Relaxed point defects in Se3In4S3 (P3m1)

Each is one defect in a periodic cell, named by the atoms that it adds and removes. Nearby atoms may have rearranged, and its site needn't be the most stable one. Unless it was free, the lattice is the bulk crystal's, which may come from another functional.

One interstitial Ag atom (AgIn28S21Se21), relaxed in r2SCAN+rVV10 with the lattice free:
71
Lattice="7.9596 6.8932 0 1.9899 -10.3399 -0.0001 5.9697 17.2333 -19.1284" pbc="T T T"
Se 7.964 9.212 -19.097
Se 9.951 12.637 -19.071
Se 13.911 12.628 -19.097
Se 7.979 16.071 -19.097
Se 11.926 16.093 -19.084
Se 9.967 19.538 -19.084
Se 13.93 19.512 -19.084
In 9.962 8.044 -17.773
In 5.968 14.925 -17.773
In 13.924 14.942 -17.773
In 7.964 11.495 -17.71
In 11.933 11.487 -17.71
In 9.956 14.928 -17.71
In 11.941 18.381 -17.706
S 7.961 6.893 -16.272
S 5.97 10.336 -16.172
S 9.955 10.333 -16.174
S 13.935 10.339 -16.172
S 7.954 13.786 -16.174
S 11.945 13.792 -16.174
S 9.95 17.236 -16.172
In 7.961 6.893 -13.89
In 5.947 10.347 -13.758
In 13.937 10.314 -13.758
In 9.99 10.357 -13.761
In 7.958 13.744 -13.76
In 11.907 13.81 -13.761
In 9.971 17.25 -13.758
Se 9.926 5.748 -12.579
Se 5.988 5.763 -12.579
Se 7.97 9.166 -12.579
Se 11.947 9.191 -12.49
Se 5.969 12.631 -12.49
Se 9.951 12.637 -12.488
Se 11.937 16.088 -12.49
Ag 7.961 6.893 -10.7
Se 5.972 1.148 -9.296
Se 4.008 4.609 -9.303
Se 11.916 4.61 -9.303
Se 7.961 11.458 -9.303
Se 7.954 4.608 -9.238
Se 5.987 8.041 -9.238
Se 9.944 8.028 -9.238
In 9.951 12.637 -7.971
In 5.906 -1.128 -7.894
In 7.975 2.229 -7.894
In 4.033 2.343 -7.894
In 5.945 5.741 -7.829
In 9.967 5.722 -7.829
In 7.972 9.214 -7.829
S 3.972 0.031 -6.364
S 7.939 -0.025 -6.364
S 6.004 3.439 -6.364
S 9.948 3.421 -6.387
S 3.962 6.908 -6.387
S 9.974 10.349 -6.387
S 7.961 6.893 -6.343
In 5.972 -3.452 -3.949
In 3.98 -0.002 -3.925
In 7.963 -0.001 -3.925
In 1.988 3.447 -3.949
In 5.971 3.448 -3.924
In 9.955 3.449 -3.949
In 7.961 6.892 -3.912
S 3.987 -2.303 -2.929
S 7.954 -2.302 -2.917
S 5.972 1.148 -2.92
S 1.992 1.157 -2.917
S 9.952 1.155 -2.929
S 3.976 4.593 -2.929
S 7.969 4.59 -2.917
